Relaxed surfaces of FTeCaBr (P4/nmm)

Miller indices refer to the conventional cell with roughly a = 3.9 Å, c = 12.5 Å. A slab's termination, or an adsorbate's site, needn't be the most stable one. Unless it was free, the lattice is the bulk crystal's, which may come from another functional.

A (001) slab (2 Br, 2 Ca, 2 F and 2 Te atoms), relaxed in r2SCAN+rVV10 with the first 2 atoms held:
8
Lattice="3.9342 0 0 0 3.9342 0 0 0 24.3437" pbc="T T F"
Ca 2.951 2.951 11.403
Br 0.984 0.984 12.74
Br 2.951 2.951 7.485
Ca 0.984 0.984 8.847
F 2.951 0.984 10.124
F 0.984 2.951 10.124
Te 2.951 2.951 15.884
Te 0.984 0.984 16.82

A (103) slab (8 Br, 8 Ca, 8 F and 8 Te atoms), relaxed in r2SCAN+rVV10:
32
Lattice="3.9342 0 0 0 17.1382 0 0 0 25.0041" pbc="T T F"
F 2.951 16.199 7.544
Te 2.951 8.279 7.71
Br 2.951 2.24 7.901
Ca 0.984 0.252 8.379
Te 0.984 6.346 8.374
Br 0.984 11.943 8.418
Ca 2.951 14.215 8.4
F 0.984 15.065 9.085
Te 2.951 5.517 10.623
F 2.951 13.714 10.557
Ca 2.951 11.445 10.924
Br 2.951 16.916 10.854
Br 0.984 9.177 11.273
Te 0.984 3.516 11.371
Ca 0.984 14.744 11.448
F 0.984 12.388 11.8
F 2.951 11.052 13.204
Te 2.951 2.785 13.633
Ca 2.951 8.695 13.556
Br 2.951 14.262 13.731
Ca 0.984 11.994 14.08
Br 0.984 6.523 14.15
Te 0.984 0.784 14.381
F 0.984 9.725 14.447
F 2.951 8.375 15.92
Ca 2.951 6.049 16.625
Ca 0.984 9.224 16.604
Br 2.951 11.496 16.586
Te 2.951 17.093 16.63
Br 0.984 4.061 17.103
Te 0.984 15.16 17.294
F 0.984 7.241 17.46

A (113) slab (10 Br, 10 Ca, 10 F and 10 Te atoms), relaxed in r2SCAN+rVV10:
40
Lattice="5.5638 0 0 2.7819 14.9689 0 0 0 25.1419" pbc="T T F"
Te 2.782 5.514 7.499
Br 5.564 10.273 7.757
Ca 5.564 0.135 8.004
Br 2.782 1.196 8.146
F 4.056 13.314 8.075
F 7.072 13.314 8.075
Te 5.564 6.165 8.22
Ca 2.782 11.469 8.493
Ca 5.564 13.522 9.742
Te 5.564 3.877 9.82
Br 2.782 8.805 9.988
F 4.16 11.782 10.318
F 6.968 11.782 10.318
Te 2.782 4.686 10.373
Ca 5.564 9.936 10.716
Br 2.782 14.792 10.78
Ca 2.782 12.126 12.171
Te 2.782 2.459 12.3
Br 5.564 7.328 12.268
F 4.178 10.316 12.571
F 6.949 10.316 12.571
Te 5.564 3.204 12.842
Br 5.564 13.303 12.874
Ca 2.782 8.506 12.971
Br 2.782 5.84 14.362
Ca 5.564 10.695 14.426
Te 5.564 0.977 14.769
F 4.16 8.85 14.823
F 6.968 8.85 14.824
Br 2.782 11.827 15.154
Te 2.782 1.786 15.322
Ca 5.564 7.11 15.4
Ca 2.782 9.163 16.648
Te 5.564 14.467 16.922
Br 5.564 4.467 16.996
Ca 2.782 5.528 17.138
F 1.508 7.318 17.067
F 4.056 7.318 17.067
Br 5.564 10.358 17.385
Te 5.564 0.149 17.643

A (102) slab (8 Br, 8 Ca, 8 F and 8 Te atoms), relaxed in r2SCAN+rVV10:
32
Lattice="3.9342 0 0 0 14.7082 0 0 0 28.021" pbc="T T F"
F 0.984 8.618 7.105
Ca 2.951 8.125 7.806
Te 2.951 2.182 8.406
Br 0.984 5.735 8.521
Te 0.984 0.31 9.129
Br 2.951 10.701 9.38
F 2.951 7.855 10.072
Ca 2.951 5.734 10.876
Ca 0.984 9.08 10.874
Te 2.951 14.424 11.533
F 0.984 6.86 11.631
Br 0.984 3.553 11.768
Te 0.984 12.706 12.684
Br 2.951 9.087 13.14
F 2.951 5.778 13.205
Ca 0.984 6.831 13.93
Ca 2.951 3.644 14.091
F 0.984 4.697 14.816
Br 0.984 1.387 14.881
Te 2.951 12.476 15.337
Br 2.951 6.921 16.253
F 2.951 3.615 16.39
Te 0.984 10.759 16.488
Ca 2.951 1.395 17.147
Ca 0.984 4.741 17.145
F 0.984 2.619 17.949
Br 0.984 14.481 18.641
Te 2.951 10.164 18.892
Br 2.951 4.739 19.5
Te 0.984 8.293 19.615
Ca 0.984 2.349 20.215
F 2.951 1.857 20.916
